Relaxed crystal structures

V4MnNiIrSn (Pmmm), relaxed in r2SCAN:
{"group": "Pmmm", "cell": {"a": 3.203, "b": 4.128, "c": 8.59}, "sites": [["V", "2q", 0, 0, 0.2516], ["V", "2t", 0.5, 0.5, 0.2389], ["Mn", "1b", 0.5, 0, 0], ["Ni", "1d", 0.5, 0, 0.5], ["Ir", "1e", 0, 0.5, 0], ["Sn", "1g", 0, 0.5, 0.5]]}

V4MnNiIrSn (R3m), relaxed in r2SCAN:
{"group": "R3m", "cell": {"a": 4.241, "c": 21.515}, "sites": [["Sn", "3a", 0, 0, 0], ["V", "3a", 0, 0, 0.1266], ["V", "3a", 0, 0, 0.2479], ["Ni", "3a", 0, 0, 0.3779], ["V", "3a", 0, 0, 0.4971], ["Mn", "3a", 0, 0, 0.6102], ["V", "3a", 0, 0, 0.75], ["Ir", "3a", 0, 0, 0.8702]]}

V4MnNiIrSn (P4/nmm), relaxed in r2SCAN:
{"group": "P4/nmm", "origin": 1, "cell": {"a": 4.295, "c": 12.191}, "sites": [["Ni", "2a", 0, 0, 0], ["Ir", "2b", 0, 0, 0.5], ["Mn", "2c", 0, 0.5, 0.1316], ["Sn", "2c", 0, 0.5, 0.8855], ["V", "4f", 0, 0, 0.2578], ["V", "2c", 0, 0.5, 0.3749], ["V", "2c", 0, 0.5, 0.6297]]}

V4MnNiIrSn (R-3m), relaxed in r2SCAN:
{"group": "R-3m", "cell": {"a": 4.174, "c": 225.98}, "sites": [["Ni", "3a", 0, 0, 0], ["Ni", "3b", 0, 0, 0.5], ["Ni", "6c", 0, 0, 0.0107], ["Ni", "6c", 0, 0, 0.0215], ["Ni", "6c", 0, 0, 0.0323], ["Ni", "6c", 0, 0, 0.0434], ["Sn", "6c", 0, 0, 0.672], ["Sn", "6c", 0, 0, 0.3494], ["Sn", "6c", 0, 0, 0.6934], ["Sn", "6c", 0, 0, 0.3706], ["Sn", "6c", 0, 0, 0.714], ["Mn", "6c", 0, 0, 0.3858], ["Mn", "6c", 0, 0, 0.4083], ["Mn", "6c", 0, 0, 0.4313], ["Mn", "6c", 0, 0, 0.4542], ["Mn", "6c", 0, 0, 0.4771], ["V", "6c", 0, 0, 0.3967], ["V", "6c", 0, 0, 0.4196], ["V", "6c", 0, 0, 0.4426], ["V", "6c", 0, 0, 0.4655], ["V", "6c", 0, 0, 0.4882], ["Ir", "6c", 0, 0, 0.0674], ["Ir", "6c", 0, 0, 0.0903], ["Ir", "6c", 0, 0, 0.1133], ["Ir", "6c", 0, 0, 0.1362], ["Ir", "6c", 0, 0, 0.1592], ["V", "6c", 0, 0, 0.0553], ["V", "6c", 0, 0, 0.0788], ["V", "6c", 0, 0, 0.1017], ["V", "6c", 0, 0, 0.1247], ["V", "6c", 0, 0, 0.1476], ["V", "6c", 0, 0, 0.7264], ["V", "6c", 0, 0, 0.738], ["V", "6c", 0, 0, 0.7492], ["V", "6c", 0, 0, 0.7609], ["V", "6c", 0, 0, 0.7722], ["V", "6c", 0, 0, 0.7839], ["V", "6c", 0, 0, 0.7951], ["V", "6c", 0, 0, 0.8068], ["V", "6c", 0, 0, 0.8181], ["V", "6c", 0, 0, 0.8293]]}

V4MnNiIrSn (P1), relaxed in r2SCAN:
{"group": "P1", "cell": {"a": 4.7, "b": 4.74, "c": 51.432, "alpha": 89.78, "beta": 89.76, "gamma": 89.99}, "sites": [["V", "1a", 0, 0, 0], ["V", "1a", 0.0001, 0.0413, 0.0514], ["V", "1a", 0.0028, 0.4529, 0.9184], ["V", "1a", 0.013, 0.0325, 0.5691], ["V", "1a", 0.2306, 0.528, 0.492], ["V", "1a", 0.2343, 0.5286, 0.3989], ["V", "1a", 0.2365, 0.5487, 0.0269], ["V", "1a", 0.2387, 0.5323, 0.3061], ["V", "1a", 0.2426, 0.5361, 0.2131], ["V", "1a", 0.2471, 0.5397, 0.12], ["V", "1a", 0.4803, 0.267, 0.5342], ["V", "1a", 0.4796, 0.7959, 0.5409], ["V", "1a", 0.4828, 0.2758, 0.4456], ["V", "1a", 0.4829, 0.7771, 0.4456], ["V", "1a", 0.4868, 0.2797, 0.3525], ["V", "1a", 0.4869, 0.7815, 0.3525], ["V", "1a", 0.491, 0.2836, 0.2596], ["V", "1a", 0.491, 0.7848, 0.2596], ["V", "1a", 0.4953, 0.2871, 0.1667], ["V", "1a", 0.4952, 0.7887, 0.1667], ["V", "1a", 0.4988, 0.7918, 0.0738], ["V", "1a", 0.4998, 0.2945, 0.0739], ["V", "1a", 0.5004, 0.8482, 0.9739], ["V", "1a", 0.5056, 0.8751, 0.8625], ["V", "1a", 0.7314, 0.528, 0.4922], ["V", "1a", 0.7353, 0.5287, 0.3989], ["V", "1a", 0.7392, 0.5323, 0.3061], ["V", "1a", 0.7437, 0.5361, 0.2131], ["V", "1a", 0.7473, 0.5398, 0.12], ["V", "1a", 0.7655, 0.5464, 0.0267], ["V", "1a", 0.9803, 0.0274, 0.5151], ["V", "1a", 0.9817, 0.0283, 0.4683], ["V", "1a", 0.9838, 0.0271, 0.4222], ["V", "1a", 0.9858, 0.0294, 0.3757], ["V", "1a", 0.9879, 0.0313, 0.3293], ["V", "1a", 0.99, 0.0332, 0.2828], ["V", "1a", 0.992, 0.0351, 0.2364], ["V", "1a", 0.9942, 0.0371, 0.19], ["V", "1a", 0.9963, 0.039, 0.1435], ["V", "1a", 0.9983, 0.0399, 0.0974], ["Mn", "1a", 0.0033, 0.9916, 0.946], ["Mn", "1a", 0.0048, 0.9875, 0.8905], ["Mn", "1a", 0.0071, 0.008, 0.8349], ["Mn", "1a", 0.0086, 0.4855, 0.808], ["Mn", "1a", 0.0136, 0.4726, 0.7032], ["Mn", "1a", 0.0274, 0.5073, 0.5976], ["Mn", "1a", 0.5019, 0.3382, 0.9481], ["Mn", "1a", 0.5044, 0.3444, 0.8882], ["Mn", "1a", 0.5108, 0.8986, 0.7555], ["Mn", "1a", 0.5143, 0.8987, 0.651], ["Ni", "1a", 0.0096, 0.9968, 0.7823], ["Ni", "1a", 0.0118, 0.9934, 0.7293], ["Ni", "1a", 0.0133, 0.9954, 0.677], ["Ni", "1a", 0.0136, 0.0096, 0.6237], ["Ni", "1a", 0.5075, 0.3702, 0.834], ["Ni", "1a", 0.5099, 0.3725, 0.7816], ["Ni", "1a", 0.5125, 0.3779, 0.7296], ["Ni", "1a", 0.5156, 0.3779, 0.6776], ["Ni", "1a", 0.5203, 0.3748, 0.6271], ["Ni", "1a", 0.5312, 0.3641, 0.5781], ["Ir", "1a", 0.4807, 0.0186, 0.4912], ["Ir", "1a", 0.4848, 0.0291, 0.399], ["Ir", "1a", 0.4889, 0.0323, 0.306], ["Ir", "1a", 0.4931, 0.036, 0.2132], ["Ir", "1a", 0.4971, 0.04, 0.1205], ["Ir", "1a", 0.9827, 0.5267, 0.4452], ["Ir", "1a", 0.9869, 0.5304, 0.3525], ["Ir", "1a", 0.991, 0.5342, 0.2596], ["Ir", "1a", 0.9952, 0.5379, 0.1666], ["Ir", "1a", 0.9989, 0.5417, 0.074], ["Sn", "1a", 0.0007, 0.4964, 0.9749], ["Sn", "1a", 0.0057, 0.4973, 0.8618], ["Sn", "1a", 0.0111, 0.4836, 0.7557], ["Sn", "1a", 0.0172, 0.4899, 0.6506], ["Sn", "1a", 0.5009, 0.0504, 0.0247], ["Sn", "1a", 0.5038, 0.8356, 0.9181], ["Sn", "1a", 0.5084, 0.8782, 0.8076], ["Sn", "1a", 0.5128, 0.8883, 0.7033], ["Sn", "1a", 0.5155, 0.8736, 0.5984], ["Sn", "1a", 0.9787, 0.5269, 0.5428]]}

V4MnNiIrSn (Pmmm), relaxed in r2SCAN:
{"group": "Pmmm", "cell": {"a": 3.167, "b": 4.159, "c": 8.571}, "sites": [["V", "2q", 0, 0, 0.2384], ["V", "2t", 0.5, 0.5, 0.2468], ["Mn", "1b", 0.5, 0, 0], ["Ni", "1g", 0, 0.5, 0.5], ["Ir", "1e", 0, 0.5, 0], ["Sn", "1d", 0.5, 0, 0.5]]}

V4MnNiIrSn (P4/mmm), no spin, relaxed in r2SCAN:
{"group": "P4/mmm", "cell": {"a": 3.886, "c": 7.279}, "sites": [["Sn", "1a", 0, 0, 0], ["Ni", "1c", 0.5, 0.5, 0], ["Mn", "1b", 0, 0, 0.5], ["Ir", "1d", 0.5, 0.5, 0.5], ["V", "4i", 0, 0.5, 0.2772]]}

V4MnNiIrSn (Pmm2), relaxed in r2SCAN:
{"group": "Pmm2", "cell": {"a": 3.201, "b": 4.118, "c": 8.62}, "sites": [["Ir", "1b", 0, 0.5, 0], ["V", "1c", 0.5, 0, -0.0038], ["Mn", "1a", 0, 0, 0.2417], ["V", "1d", 0.5, 0.5, 0.2419], ["Ni", "1c", 0.5, 0, 0.4996], ["Sn", "1b", 0, 0.5, 0.5006], ["V", "1a", 0, 0, 0.7519], ["V", "1d", 0.5, 0.5, 0.7567]]}

V4MnIr (P3m1), relaxed in r2SCAN:
{"group": "P3m1", "cell": {"a": 4.207, "c": 5.15}, "sites": [["Ir", "1a", 0, 0, 0], ["V", "1b", "1/3", "2/3", 0.1701], ["Mn", "1c", "2/3", "1/3", 0.3336], ["V", "1a", 0, 0, 0.4981], ["V", "1b", "1/3", "2/3", 0.6623], ["V", "1c", "2/3", "1/3", 0.8249]]}

V4MnNiIrSn (P-3m1), relaxed in r2SCAN:
{"group": "P-3m1", "cell": {"a": 4.253, "c": 28.85}, "sites": [["V", "2c", 0, 0, 0.0436], ["V", "2c", 0, 0, 0.1335], ["V", "2c", 0, 0, 0.2231], ["V", "2d", "1/3", "2/3", 0.0145], ["V", "2d", "1/3", "2/3", 0.1042], ["V", "2d", "1/3", "2/3", 0.2865], ["V", "2d", "1/3", "2/3", 0.7476], ["V", "2d", "1/3", "2/3", 0.8369], ["Mn", "2c", 0, 0, 0.3091], ["Mn", "2c", 0, 0, 0.4105], ["Ni", "2d", "1/3", "2/3", 0.3796], ["Ni", "2d", "1/3", "2/3", 0.5605], ["Ir", "2d", "1/3", "2/3", 0.1933], ["Ir", "2d", "1/3", "2/3", 0.9259], ["Sn", "2d", "1/3", "2/3", 0.4689], ["Sn", "2d", "1/3", "2/3", 0.6508]]}

V3Ir (Fm-3m), relaxed in r2SCAN:
{"group": "Fm-3m", "cell": {"a": 5.98}, "sites": [["Ir", "4a", 0, 0, 0], ["V", "4b", 0.5, 0.5, 0.5], ["V", "8c", 0.25, 0.25, 0.25]]}
